Relaxed surfaces of TbLu3Br6 (P2/m)

Miller indices refer to the conventional cell with roughly a = 13.0 Å, b = 3.8 Å, c = 13.3 Å, beta = 89.6°. A slab's termination, or an adsorbate's site, needn't be the most stable one. Unless it was free, the lattice is the bulk crystal's, which may come from another functional.

A (001) slab (12 Br, 6 Lu and 2 Tb atoms), relaxed in r2SCAN+rVV10 with the first 10 atoms held:
20
Lattice="3.8192 0 0 0 12.9955 0 0 0 28.6452" pbc="T T F"
Lu 1.91 4.37 12.241
Br 1.91 9.426 12.169
Lu 0 7.267 12.299
Br 0 2.598 13.29
Br 1.91 6.238 14.199
Br 1.91 12.672 14.29
Br 0 9.113 15.293
Tb 0 0.886 16.17
Lu 1.91 10.885 16.33
Br 1.91 3.11 16.393
Br 1.91 6.466 7.696
Br 0 10.137 8.524
Lu 1.91 8.457 9.619
Br 1.91 3.401 9.66
Lu 0 5.573 9.658
Lu 1.91 2.141 18.946
Br 1.91 9.929 18.927
Tb 0 12.151 18.99
Br 0 3.838 20.013
Br 1.91 0.206 20.94

A (101) slab (24 Br, 12 Lu and 4 Tb atoms), relaxed in r2SCAN+rVV10:
40
Lattice="3.8192 0 0 0 18.5017 0 0 0 33.5904" pbc="T T F"
Br 0 17.469 7.69
Br 1.91 8.101 9.116
Br 1.91 2.152 9.578
Lu 1.91 17.932 9.639
Br 1.91 11.621 9.968
Lu 0 9.58 10.693
Br 1.91 15.434 10.737
Br 0 4.934 10.973
Lu 1.91 6.881 11.588
Tb 0 1.618 11.737
Tb 0 16.833 12.472
Lu 1.91 11.576 12.717
Br 0 13.541 13.267
Br 1.91 3.022 13.494
Lu 0 8.837 13.78
Br 1.91 6.741 14.287
Lu 1.91 0.509 14.518
Br 1.91 16.301 14.654
Br 1.91 10.471 15.184
Br 0 0.985 16.536
Br 0 8.008 17.054
Br 1.91 17.024 18.406
Br 1.91 11.194 18.937
Lu 1.91 8.485 19.072
Br 1.91 2.253 19.303
Lu 0 0.157 19.811
Br 1.91 5.972 20.096
Br 0 13.954 20.324
Lu 1.91 15.92 20.873
Tb 0 10.663 21.118
Tb 0 7.376 21.853
Lu 1.91 2.113 22.003
Br 0 4.059 22.617
Br 1.91 12.062 22.853
Lu 0 17.916 22.897
Br 1.91 15.874 23.623
Br 1.91 6.841 24.013
Lu 1.91 9.563 23.952
Br 1.91 0.893 24.474
Br 0 10.027 25.901

A (10-1) slab (24 Br, 12 Lu and 4 Tb atoms), relaxed in r2SCAN+rVV10:
40
Lattice="3.8192 0 0 0 18.7686 0 0 0 33.3366" pbc="T T F"
Br 0 10.396 7.675
Br 1.91 1.176 8.985
Br 1.91 7.208 9.605
Lu 1.91 9.931 9.624
Br 1.91 16.241 9.942
Tb 0 18.378 10.551
Br 0 4.338 10.836
Br 1.91 12.403 10.777
Lu 1.91 2.406 11.467
Lu 0 7.843 11.664
Lu 0 10.943 12.365
Lu 1.91 16.374 12.703
Br 0 14.412 13.234
Br 1.91 6.378 13.275
Tb 0 0.447 13.789
Br 1.91 2.647 14.17
Lu 1.91 8.862 14.366
Br 1.91 11.57 14.443
Br 1.91 17.472 15.179
Br 0 8.351 16.383
Br 0 1.287 16.954
Br 1.91 10.935 18.157
Br 1.91 16.836 18.894
Lu 1.91 0.776 18.97
Br 1.91 6.991 19.167
Tb 0 9.191 19.548
Br 1.91 3.26 20.061
Br 0 13.995 20.103
Lu 1.91 12.033 20.633
Lu 0 17.463 20.972
Lu 0 1.795 21.673
Lu 1.91 7.232 21.87
Br 0 5.3 22.5
Br 1.91 16.004 22.559
Tb 0 10.029 22.785
Br 1.91 12.165 23.395
Br 1.91 2.43 23.731
Lu 1.91 18.475 23.713
Br 1.91 8.462 24.351
Br 0 18.01 25.662

A (100) slab (12 Br, 6 Lu and 2 Tb atoms), relaxed in r2SCAN+rVV10 with the first 8 atoms held:
20
Lattice="3.8192 0 0 0 13.3568 0 0 0 29.5629" pbc="T T F"
Tb 0 1.439 12.446
Lu 1.91 12.034 13.631
Br 0 4.295 14.199
Br 1.91 1.185 14.666
Br 1.91 7.853 15.029
Br 0 10.972 15.387
Lu 1.91 5.319 15.986
Lu 0 7.952 17.19
Br 0 2.306 7.667
Br 1.91 12.027 8.483
Lu 1.91 1.296 9.391
Tb 0 11.976 10.692
Br 1.91 3.307 11.23
Br 1.91 10.01 11.747
Br 1.91 3.316 17.877
Br 1.91 9.811 18.272
Lu 0 5.267 18.831
Lu 1.91 7.827 20.135
Br 1.91 5.194 20.985
Br 0 8.837 21.86

A (102) slab (24 Br, 12 Lu and 4 Tb atoms), relaxed in r2SCAN+rVV10 with the first 22 atoms held:
40
Lattice="3.8192 0 0 0 29.0515 0 0 0 31.0101" pbc="T T F"
Br 1.91 18.173 12.053
Tb 0 27.597 12.426
Lu 0 20.151 12.931
Lu 1.91 1.28 13.662
Br 0 9.164 13.664
Br 0 24.752 14.197
Lu 1.91 22.696 14.314
Br 1.91 12.785 14.409
Lu 1.91 17.896 14.748
Br 1.91 27.807 14.652
Br 0 15.84 14.865
Br 0 2.377 15.397
Lu 1.91 10.261 15.4
Lu 0 20.442 16.131
Tb 0 12.995 16.636
Br 1.91 22.419 17.008
Br 1.91 8.214 17.18
Br 1.91 18.654 17.346
Br 1.91 4.427 17.69
Br 1.91 14.868 17.856
Br 1.91 0.663 18.027
Tb 0 10.086 18.4
Br 0 26.785 7.645
Br 1.91 1.373 8.506
Lu 1.91 27.791 9.375
Tb 0 1.394 10.721
Br 1.91 25.738 11.178
Br 1.91 21.853 11.653
Br 1.91 3.329 11.806
Lu 0 2.629 18.882
Lu 1.91 12.839 19.683
Br 0 7.212 20.206
Lu 1.91 5.173 20.303
Br 1.91 10.288 20.622
Lu 1.91 0.334 20.732
Br 0 27.382 20.892
Br 0 13.917 21.374
Lu 0 2.9 22.02
Br 1.91 4.815 23.038
Br 1.91 1.196 23.358

A (201) slab (24 Br, 12 Lu and 4 Tb atoms), relaxed in r2SCAN+rVV10 with the first 25 atoms held:
40
Lattice="3.8192 0 0 0 29.539 0 0 0 31.9563" pbc="T T F"
Tb 0 1.692 12.377
Br 0 5.027 12.695
Br 0 17.993 13.566
Lu 1.91 6.733 13.85
Lu 0 9.627 13.773
Br 1.91 11.785 13.892
Br 1.91 26.664 13.911
Br 1.91 2.439 14.483
Lu 1.91 29.271 14.656
Lu 1.91 17.812 15.611
Br 1.91 15.105 15.784
Br 1.91 5.759 16.375
Lu 1.91 10.811 16.417
Br 1.91 20.419 16.355
Lu 0 7.917 16.493
Br 0 29.09 16.701
Br 0 12.517 17.572
Br 1.91 26.132 17.752
Tb 0 15.852 17.89
Tb 0 19.236 18.252
Br 1.91 8.956 18.391
Br 0 22.571 18.571
Lu 0 27.171 19.649
Lu 1.91 24.277 19.725
Br 1.91 14.669 19.787
Br 0 0.346 7.715
Lu 1.91 0.204 9.708
Br 1.91 26.987 10.063
Br 1.91 2.827 10.462
Br 1.91 8.69 11.859
Tb 0 27.923 12.06
Br 1.91 29.322 19.795
Br 1.91 19.982 20.354
Lu 1.91 17.27 20.586
Br 1.91 23.322 22.308
Lu 0 25.487 22.305
Lu 1.91 28.36 22.344
Br 0 17.073 22.579
Br 0 0.504 23.43
Br 1.91 26.378 24.271

A (10-2) slab (24 Br, 12 Lu and 4 Tb atoms), relaxed in r2SCAN+rVV10 with the first 21 atoms held:
40
Lattice="3.8192 0 0 0 29.3919 0 0 0 30.877" pbc="T T F"
Lu 0 10.293 12.321
Tb 0 17.945 12.764
Lu 1.91 7.687 13.585
Br 0 29.046 13.595
Br 0 13.298 14.149
Lu 1.91 15.348 14.268
Br 1.91 25.39 14.439
Br 1.91 10.241 14.481
Lu 1.91 20.283 14.653
Br 0 22.333 14.771
Br 0 6.585 15.325
Lu 1.91 27.944 15.335
Tb 0 17.686 16.157
Lu 0 25.338 16.6
Br 1.91 15.604 16.968
Br 1.91 0.582 17.129
Br 1.91 19.618 17.282
Br 1.91 4.436 17.544
Br 1.91 23.473 17.696
Br 1.91 8.451 17.857
Lu 0 28.109 18.226
Br 0 11.108 7.651
Br 1.91 7.461 8.585
Lu 1.91 10.105 9.385
Lu 0 7.57 10.744
Br 1.91 12.14 11.204
Br 1.91 16.071 11.583
Br 1.91 5.646 11.737
Br 1.91 19.967 11.883
Tb 0 6.378 18.649
Lu 1.91 25.488 19.535
Br 0 1.757 20.106
Lu 1.91 3.785 20.187
Br 1.91 28.068 20.385
Lu 1.91 8.767 20.565
Br 0 10.772 20.707
Br 0 24.432 21.241
Tb 0 6.144 21.957
Br 1.91 4.148 22.933
Br 1.91 7.971 23.22

A (20-1) slab (24 Br, 12 Lu and 4 Tb atoms), relaxed in r2SCAN+rVV10 with the first 25 atoms held:
40
Lattice="3.8192 0 0 0 29.8739 0 0 0 31.8771" pbc="T T F"
Br 1.91 0.267 12.322
Lu 1.91 9.926 12.329
Tb 0 12.929 12.464
Br 0 8.205 13.449
Br 1.91 24.348 13.5
Lu 0 4.702 13.759
Lu 0 1.506 14.093
Br 1.91 11.734 14.352
Br 0 27.876 14.403
Br 0 14.737 15.284
Tb 0 23.153 15.388
Br 1.91 5.94 15.53
Lu 1.91 26.155 15.522
Br 1.91 20.929 15.628
Br 1.91 0.655 16.081
Lu 1.91 3.353 16.323
Lu 1.91 14.882 17.339
Br 1.91 17.58 17.58
Br 1.91 27.179 18.034
Br 1.91 12.294 18.132
Lu 1.91 21.953 18.139
Tb 0 24.956 18.273
Br 0 3.497 18.377
Br 0 20.232 19.259
Lu 0 16.729 19.569
Br 1.91 12.181 7.692
Br 0 15.816 8.565
Br 0 2.657 9.487
Br 1.91 8.942 9.746
Tb 0 11.163 9.657
Lu 1.91 14.139 9.66
Lu 1.91 2.853 11.48
Br 1.91 5.558 11.776
Br 1.91 15.145 12.193
Lu 0 13.6 19.872
Br 1.91 23.848 20.184
Br 1.91 17.932 21.353
Br 1.91 12.586 21.771
Lu 1.91 15.327 22.161
Br 0 15.485 24.153

A (11-2) slab (48 Br, 24 Lu and 8 Tb atoms), relaxed in r2SCAN+rVV10:
80
Lattice="13.5451 0 0 -1.9701 15.26 0 0 0 28.0656" pbc="T T F"
Br 10.33 13.814 7.097
Br 13.059 3.638 7.419
Br 8.229 8.849 7.548
Br 9.787 1.464 7.86
Br 9.71 5.165 8.09
Tb -0.978 14.208 8.649
Lu 1.109 2.247 8.995
Lu 5.957 9.454 8.953
Br 5.829 4.71 9.136
Lu 7.669 6.644 9.063
Br 4.692 12.047 9.138
Lu 9.056 14.925 9.338
Tb 11.356 3.075 9.695
Lu 4.328 6.973 9.815
Lu 2.84 10.173 9.854
Br 0.757 12.076 9.973
Br 2.456 4.45 10.289
Br 2.449 0.444 10.635
Br 1.692 7.924 10.712
Br 10.743 13.241 10.727
Br 12.099 5.675 10.841
Br 7.607 10.735 10.977
Br 6.902 14.36 10.977
Br 8.812 3.319 11.151
Br 8.858 6.958 11.492
Tb 13.228 0.736 11.658
Lu 5.069 11.55 12.021
Lu 6.595 8.477 12.134
Lu 0.313 4.141 12.197
Br 3.575 13.978 12.341
Lu 9.892 1.266 12.536
Br 4.8 6.495 12.593
Lu 1.714 12.067 12.83
Lu 3.329 8.984 12.929
Tb 10.508 4.685 13.141
Br -0.528 13.595 13.426
Br 1.361 2.111 13.657
Br 1.514 6.136 13.805
Br 0.693 9.758 13.837
Br 9.658 14.973 13.906
Br 11.155 7.378 14.159
Br 6.574 12.593 14.229
Br 7.724 0.955 14.26
Br 7.877 4.98 14.409
Br 7.796 8.756 14.64
Tb 12.274 2.406 14.924
Lu 3.939 13.367 15.136
Lu 5.553 10.284 15.235
Br 4.437 0.596 15.472
Lu -0.655 5.824 15.529
Br 3.693 8.372 15.725
Lu 8.925 2.95 15.869
Lu 0.673 13.873 15.931
Lu 2.198 10.801 16.044
Tb 9.554 6.354 16.407
Br 0.38 0.133 16.573
Br 0.425 3.772 16.915
Br 0.366 7.991 17.088
Br -0.339 11.616 17.089
Br 10.684 1.416 17.224
Br 10.07 9.11 17.338
Br 6.788 6.647 17.431
Br 5.575 14.427 17.354
Br 6.781 2.641 17.777
Br 6.51 10.275 18.093
Lu 4.427 12.178 18.212
Lu 4.91 0.118 18.25
Tb 11.427 4.015 18.37
Lu 11.757 7.425 18.727
Br 3.409 2.38 18.93
Br 2.576 10.304 18.927
Lu 1.568 0.447 19.003
Lu 8.128 4.844 19.07
Lu 1.31 12.897 19.112
Tb 8.245 8.143 19.416
Br 13.073 1.926 19.976
Br -0.549 5.626 20.206
Br -0.961 13.502 20.518
Br 9.724 3.453 20.646
Br 10.483 8.537 20.969

A (113) slab (48 Br, 24 Lu and 8 Tb atoms), relaxed in r2SCAN+rVV10:
80
Lattice="13.5451 0 0 3.4142 17.2633 0 0 0 29.59" pbc="T T F"
Br 8.661 14.098 7.665
Br 4.837 0.894 8.513
Br 5.201 4.705 8.543
Lu 9.782 12.605 9.703
Br 1.443 0.839 9.779
Br 10.124 9.706 9.783
Lu 9.054 15.802 9.75
Tb 3.275 3.082 9.892
Br 2.884 7.957 10.197
Br 6.869 8.118 10.187
Br 7.099 11.738 10.482
Lu 4.953 6.312 10.632
Br 11.097 1.225 10.83
Lu 13.385 2.728 10.797
Br 11.055 16.983 11.056
Tb 1.406 5.79 11.242
Br 6.902 15.762 11.41
Lu 11.815 10.793 11.609
Lu 11.398 14.293 11.702
Br 12.265 4.941 11.895
Br 4.744 1.904 12.085
Lu 8.521 9.962 12.241
Br 13.18 8.444 12.317
Lu 7.997 13.395 12.433
Br 3.624 15.845 12.606
Tb 2.001 0.966 12.771
Br 9.185 7.225 12.774
Br 5.982 5.575 12.989
Lu 3.644 4.032 13.344
Lu 12.077 0.542 13.387
Br 12.954 12.479 13.361
Br 6.024 9.324 13.504
Br 13.336 16.005 13.642
Br 9.808 14.636 14.032
Tb 13.797 3.615 14.129
Br 1.992 6.06 14.068
Br 5.812 13.432 14.209
Lu 11.021 8.455 14.322
Lu 10.233 11.775 14.328
Br 11.062 2.676 14.702
Br 6.975 16.909 14.888
Lu 7.803 7.811 15.262
Lu 7.016 11.13 15.268
Br 12.224 6.154 15.381
Br 16.045 13.525 15.522
Tb 4.24 15.97 15.461
Br 8.229 4.949 15.558
Br 4.701 3.58 15.948
Br 12.012 10.261 16.086
Lu 2.545 1.78 16.203
Br 5.082 7.106 16.229
Lu 14.392 15.553 16.246
Br 12.054 14.01 16.601
Tb 12.621 1.356 16.819
Br 8.851 12.36 16.816
Br 0.867 3.74 16.984
Lu 10.039 6.19 17.157
Lu 9.515 9.623 17.349
Br 4.856 11.142 17.273
Br 9.878 0.418 17.505
Br 5.771 14.644 17.695
Lu 6.638 5.292 17.888
Lu 6.221 8.792 17.981
Br 11.134 3.823 18.18
Tb 3.085 13.795 18.348
Br 6.982 2.602 18.534
Br 3.525 1.097 18.76
Lu 4.651 16.858 18.793
Lu 13.083 13.273 18.959
Br 10.937 7.847 19.109
Br 11.167 11.467 19.403
Br 15.152 11.628 19.393
Tb 14.761 16.503 19.698
Br 13.178 1.483 19.811
Lu 8.982 3.784 19.84
Br 7.912 9.879 19.807
Lu 8.254 6.981 19.887
Br 12.835 14.88 21.047
Br 9.785 1.428 21.077
Br 9.375 5.487 21.925

A (113) slab (72 Br, 36 Lu and 12 Tb atoms), relaxed in r2SCAN+rVV10:
120
Lattice="13.5451 0 0 3.4142 17.2633 0 0 0 35.2595" pbc="T T F"
Br 8.763 14.123 7.639
Br 4.839 0.905 8.512
Br 5.144 4.755 8.494
Lu 9.855 12.624 9.689
Lu 9.122 15.81 9.747
Br 1.424 0.849 9.771
Tb 3.253 3.102 9.834
Br 10.158 9.705 9.778
Br 6.862 8.11 10.108
Br 2.829 7.975 10.183
Br 7.161 11.749 10.442
Lu 4.921 6.354 10.595
Lu 13.354 2.727 10.802
Br 11.086 1.204 10.907
Br 11.056 17 11.137
Tb 1.375 5.789 11.231
Br 6.933 15.764 11.357
Lu 11.838 10.781 11.619
Lu 11.446 14.289 11.718
Br 12.239 4.919 11.946
Br 4.719 1.931 12.021
Lu 8.545 9.973 12.217
Br 13.136 8.396 12.357
Lu 8.046 13.411 12.401
Br 3.668 15.875 12.64
Tb 2 0.992 12.741
Br 9.136 7.194 12.739
Br 5.955 5.622 12.965
Lu 3.624 4.048 13.301
Br 5.991 9.321 13.405
Br 12.976 12.429 13.4
Lu 12.087 0.521 13.468
Br 13.365 15.972 13.698
Tb 13.788 3.605 14.145
Br 1.945 6.043 14.075
Br 5.847 13.44 14.124
Br 9.848 14.613 14.055
Lu 10.938 8.403 14.329
Lu 10.256 11.77 14.337
Br 11.093 2.645 14.824
Br 6.976 16.902 14.808
Lu 7.642 7.728 15.176
Lu 6.999 11.114 15.173
Br 12.126 6.135 15.468
Br 16.114 13.554 15.467
Tb 4.276 15.96 15.519
Br 8.1 4.906 15.633
Br 4.78 3.455 15.781
Lu 2.56 1.773 16.145
Br 11.888 10.18 16.135
Br 5.025 7.045 16.228
Lu 14.405 15.468 16.318
Br 12.152 13.857 16.688
Br 8.829 12.306 16.782
Tb 12.692 1.289 16.917
Br 4.811 11.116 16.933
Br 0.867 3.712 17
Lu 9.903 6.115 17.232
Lu 9.308 9.525 17.232
Br 5.875 14.596 17.602
Br 10.007 0.346 17.657
Lu 6.574 5.416 18.027
Lu 5.979 8.827 18.027
Br 11.072 3.825 18.326
Br 15.015 11.23 18.259
Tb 3.19 13.652 18.343
Br 7.054 2.635 18.478
Br 3.73 1.084 18.572
Lu 4.891 16.737 18.942
Br 10.857 7.896 19.032
Br 3.995 4.761 19.125
Lu 13.322 13.168 19.114
Br 11.103 11.486 19.479
Br 7.782 10.035 19.627
Tb 15.021 16.244 19.741
Br 13.314 1.387 19.792
Br 3.757 8.807 19.792
Lu 8.884 3.827 20.086
Lu 8.24 7.213 20.083
Br 4.789 12.296 20.435
Br 12.32 15.303 20.451
Lu 5.627 3.171 20.923
Lu 4.945 6.539 20.93
Br 10.035 1.502 21.136
Tb 15.639 11.337 21.115
Br 6.035 0.328 21.205
Br 13.937 8.899 21.185
Br 5.932 16.233 21.562
Lu 3.795 14.42 21.792
Br 2.906 2.513 21.859
Br 9.891 5.621 21.855
Lu 12.259 10.893 21.958
Br 9.927 9.32 22.294
Br 6.746 7.748 22.52
Tb 13.882 13.95 22.519
Br 15.628 16.33 22.62
Lu 7.836 1.531 22.859
Br 2.747 6.546 22.903
Lu 7.337 4.969 23.043
Br 11.163 13.01 23.238
Br 3.644 10.022 23.314
Lu 4.436 0.653 23.542
Lu 4.044 4.161 23.641
Br 12.364 16.441 23.903
Tb 14.507 9.153 24.028
Br 8.241 15.205 24.122
Br 4.796 13.738 24.352
Lu 2.529 12.215 24.457
Lu 10.961 8.588 24.665
Br 8.722 3.192 24.818
Br 13.053 6.967 25.077
Br 9.02 6.832 25.152
Tb 12.63 11.84 25.425
Br 5.725 5.237 25.482
Br 14.458 14.092 25.489
Lu 10.175 16.395 25.512
Lu 6.027 2.317 25.57
Br 11.043 14.036 26.747
Br 10.739 10.186 26.766
Br 7.119 0.819 27.62

A (113) slab (72 Br, 36 Lu and 12 Tb atoms), relaxed in r2SCAN+rVV10:
120
Lattice="13.5451 0 0 3.4142 17.2633 0 0 0 35.2595" pbc="T T F"
Br 8.809 14.119 7.634
Br 4.855 0.876 8.476
Br 5.465 4.615 8.647
Lu 9.854 12.599 9.683
Lu 9.108 15.83 9.731
Br 1.463 0.889 9.766
Tb 3.278 3.186 9.808
Br 10.167 9.702 9.766
Br 6.881 8.136 10.121
Br 2.91 8.092 10.402
Br 7.161 11.76 10.421
Lu 4.933 6.339 10.591
Lu 13.357 2.743 10.775
Br 11.098 1.201 10.9
Br 11.081 16.973 11.101
Tb 1.465 5.773 11.164
Br 6.932 15.766 11.345
Lu 11.835 10.764 11.627
Lu 11.442 14.276 11.732
Br 12.29 4.946 11.925
Br 4.722 1.949 11.994
Lu 8.524 9.953 12.199
Br 13.137 8.426 12.396
Lu 8.038 13.406 12.393
Br 3.687 15.896 12.638
Tb 2.003 1.027 12.731
Br 9.138 7.184 12.736
Br 5.953 5.663 12.994
Lu 3.654 4.05 13.325
Br 5.976 9.32 13.403
Br 12.958 12.433 13.405
Lu 12.094 0.532 13.462
Br 13.371 15.974 13.69
Br 1.957 6.045 14.041
Tb 13.8 3.626 14.133
Br 5.847 13.443 14.123
Br 9.837 14.609 14.051
Lu 10.931 8.399 14.326
Lu 10.235 11.757 14.328
Br 11.11 2.66 14.817
Br 6.964 16.906 14.792
Lu 7.631 7.716 15.168
Lu 6.987 11.104 15.166
Br 12.133 6.138 15.466
Br 16.116 13.558 15.469
Tb 4.276 15.964 15.519
Br 8.104 4.899 15.639
Br 4.799 3.44 15.798
Lu 2.565 1.777 16.142
Br 11.875 10.187 16.129
Br 5.019 7.037 16.239
Lu 14.404 15.47 16.315
Br 12.148 13.873 16.694
Br 8.817 12.305 16.77
Tb 12.694 1.289 16.913
Br 4.809 11.121 16.939
Br 0.866 3.712 16.991
Lu 9.906 6.119 17.23
Lu 9.297 9.521 17.224
Br 5.87 14.595 17.601
Br 10.013 0.347 17.659
Lu 6.585 5.421 18.036
Lu 5.976 8.823 18.029
Br 11.073 3.821 18.32
Br 15.017 11.229 18.268
Tb 3.188 13.652 18.347
Br 7.065 2.636 18.49
Br 3.734 1.069 18.565
Lu 4.893 16.734 18.945
Br 10.863 7.905 19.021
Br 4.008 4.754 19.131
Lu 13.317 13.164 19.118
Br 11.083 11.502 19.461
Br 7.779 10.042 19.62
Tb 15.021 16.241 19.74
Br 13.311 1.384 19.79
Br 3.75 8.803 19.794
Lu 8.896 3.837 20.093
Lu 8.251 7.225 20.091
Br 4.773 12.281 20.443
Br 12.332 15.299 20.468
Lu 5.647 3.185 20.932
Lu 4.952 6.542 20.933
Br 10.035 1.498 21.137
Tb 15.627 11.315 21.127
Br 6.046 0.333 21.208
Br 13.925 8.897 21.219
Br 5.926 16.231 21.569
Lu 3.788 14.41 21.797
Br 2.924 2.508 21.854
Br 9.906 5.622 21.857
Lu 12.228 10.892 21.935
Br 9.93 9.278 22.265
Br 6.744 7.758 22.524
Tb 13.879 13.915 22.528
Br 15.609 16.309 22.622
Lu 7.844 1.536 22.867
Br 2.745 6.516 22.864
Lu 7.359 4.989 23.061
Br 3.593 9.995 23.334
Br 11.161 12.993 23.266
Lu 4.441 0.665 23.528
Lu 4.047 4.177 23.633
Br 12.365 16.439 23.914
Tb 14.417 9.169 24.095
Br 8.216 15.232 24.158
Br 4.784 13.741 24.36
Lu 2.526 12.199 24.484
Lu 10.949 8.602 24.668
Br 8.722 3.182 24.839
Br 12.973 6.849 24.858
Br 9.001 6.806 25.138
Br 5.715 5.239 25.493
Tb 12.604 11.756 25.451
Br 14.419 14.052 25.494
Lu 10.189 16.375 25.529
Lu 6.028 2.342 25.577
Br 10.418 10.327 26.613
Br 11.027 14.065 26.783
Br 7.074 0.823 27.626

A (211) slab (48 Br, 24 Lu and 8 Tb atoms), relaxed in r2SCAN+rVV10 with the first 31 atoms held:
80
Lattice="13.8921 0 0 -2.2789 14.9008 0 0 0 29.5418" pbc="T T F"
Br 11.033 4.477 12.245
Br 9.98 11.997 12.235
Br 12.649 1.238 12.315
Lu 6.689 1.898 12.268
Lu 6.068 5.308 12.429
Br 5.638 8.104 12.996
Br 9.125 1.405 13.344
Lu 8.695 4.201 13.911
Br 2.114 8.271 14.024
Br 3.73 5.032 14.094
Lu 8.074 7.611 14.071
Br 2.505 12.413 14.105
Br 12.049 9.319 14.416
Br 5.179 1.1 14.499
Lu 0.568 10.559 14.511
Tb 0.155 14.088 14.672
Tb 11.279 12.119 14.87
Lu 13.145 0.748 15.031
Br 8.534 10.206 15.043
Br 1.664 1.988 15.126
Br 9.983 6.274 15.447
Br 8.93 13.794 15.437
Br 11.599 3.035 15.518
Lu 5.639 3.695 15.471
Lu 5.018 7.105 15.631
Br 4.588 9.901 16.198
Br 8.075 3.202 16.546
Lu 7.645 5.999 17.113
Br 1.064 10.068 17.226
Lu 7.024 9.409 17.273
Br 1.455 14.211 17.307
Br 4.293 8.732 7.127
Br 6.601 1.729 7.357
Br 0.319 5.743 7.615
Br 4.951 12.635 7.837
Lu 2.449 7.167 8.224
Tb 2.107 10.38 8.192
Tb -0.561 8.454 8.46
Br 10.719 6.643 8.625
Br 1.467 13.257 8.709
Lu -0.933 12 8.769
Br 10.976 10.222 9.014
Br 11.578 14.382 9.062
Lu 5.327 14.878 9.164
Lu 7.262 3.484 9.351
Br 7.949 14.802 9.626
Br 6.714 6.237 9.7
Lu 9.803 2.377 10.804
Br 4.816 3.231 10.796
Lu 9.231 5.861 10.76
Br 3.174 6.504 10.791
Br 3.532 10.611 10.771
Br -0.767 7.5 11.237
Lu 1.603 8.791 11.342
Br 3.992 14.142 11.384
Tb 1.214 12.262 11.479
Tb -1.57 10.289 11.677
Lu -1.978 13.842 11.802
Br 2.726 0.168 11.926
Br 9.609 8.426 11.869
Br 2.574 6.765 17.215
Lu -0.418 12.304 17.575
Br 11.003 11.222 17.688
Br 4.09 2.843 17.804
Tb 1.248 1.149 17.917
Lu 12.057 2.581 18.145
Tb 10.15 14.125 18.118
Lu 4.561 5.5 18.516
Br 7.544 11.937 18.455
Br 0.561 3.792 18.602
Br 10.183 0.74 18.829
Br 8.831 8.011 18.752
Lu 3.812 8.892 18.774
Br 10.551 4.675 18.892
Br 3.332 11.595 19.696
Br -1.315 13.792 19.745
Br 6.913 5.012 19.78
Lu 6.271 7.82 20.142
Lu 5.813 10.844 20.311
Br 7.264 9.532 22.162

A (211) slab (48 Br, 24 Lu and 8 Tb atoms), relaxed in r2SCAN+rVV10 with the first 31 atoms held:
80
Lattice="13.8921 0 0 -2.2789 14.9008 0 0 0 29.5418" pbc="T T F"
Br 11.033 4.477 12.245
Br 9.98 11.997 12.235
Br 12.649 1.238 12.315
Lu 6.689 1.898 12.268
Lu 6.068 5.308 12.429
Br 5.638 8.104 12.996
Br 9.125 1.405 13.344
Lu 8.695 4.201 13.911
Br 2.114 8.271 14.024
Br 3.73 5.032 14.094
Lu 8.074 7.611 14.071
Br 2.505 12.413 14.105
Br 12.049 9.319 14.416
Br 5.179 1.1 14.499
Lu 0.568 10.559 14.511
Tb 0.155 14.088 14.672
Tb 11.279 12.119 14.87
Lu 13.145 0.748 15.031
Br 8.534 10.206 15.043
Br 1.664 1.988 15.126
Br 9.983 6.274 15.447
Br 8.93 13.794 15.437
Br 11.599 3.035 15.518
Lu 5.639 3.695 15.471
Lu 5.018 7.105 15.631
Br 4.588 9.901 16.198
Br 8.075 3.202 16.546
Lu 7.645 5.999 17.113
Br 1.064 10.068 17.226
Lu 7.024 9.409 17.273
Br 1.455 14.211 17.307
Br 4.429 8.854 7.213
Br 6.4 1.713 7.405
Br 0.442 5.973 7.41
Br 4.814 12.649 7.826
Lu 2.566 7.289 8.248
Tb 2.285 10.601 8.19
Tb -0.427 8.584 8.474
Br 10.797 6.643 8.654
Br 1.445 13.376 8.745
Lu -0.916 12.063 8.783
Br 11.033 10.234 8.987
Br 11.554 14.406 9.067
Lu 7.596 0.034 9.178
Lu 7.271 3.451 9.342
Br 6.723 6.228 9.695
Br 7.897 14.66 9.788
Lu 9.246 5.844 10.736
Lu 9.79 2.35 10.768
Br 4.812 3.243 10.813
Br 3.186 6.521 10.795
Br 3.565 10.646 10.817
Br -0.733 7.531 11.216
Lu 1.621 8.827 11.347
Br 3.956 14.162 11.379
Tb 1.185 12.269 11.49
Tb 12.291 10.279 11.682
Lu -1.988 13.851 11.808
Br 2.711 0.179 11.943
Br 9.617 8.425 11.867
Br 2.573 6.767 17.22
Lu -0.42 12.302 17.563
Br 10.996 11.228 17.692
Br 4.079 2.843 17.816
Tb 1.265 1.148 17.91
Lu 12.06 2.587 18.14
Tb 10.152 14.12 18.112
Lu 4.561 5.497 18.516
Br 7.537 11.944 18.453
Br 0.561 3.783 18.629
Br 8.829 8.014 18.759
Lu 3.814 8.889 18.767
Br 10.203 0.741 18.863
Br 10.554 4.677 18.891
Br 3.325 11.585 19.707
Br -1.314 13.798 19.739
Br 6.912 5.013 19.788
Lu 6.276 7.814 20.146
Lu 5.813 10.852 20.305
Br 7.248 9.539 22.164
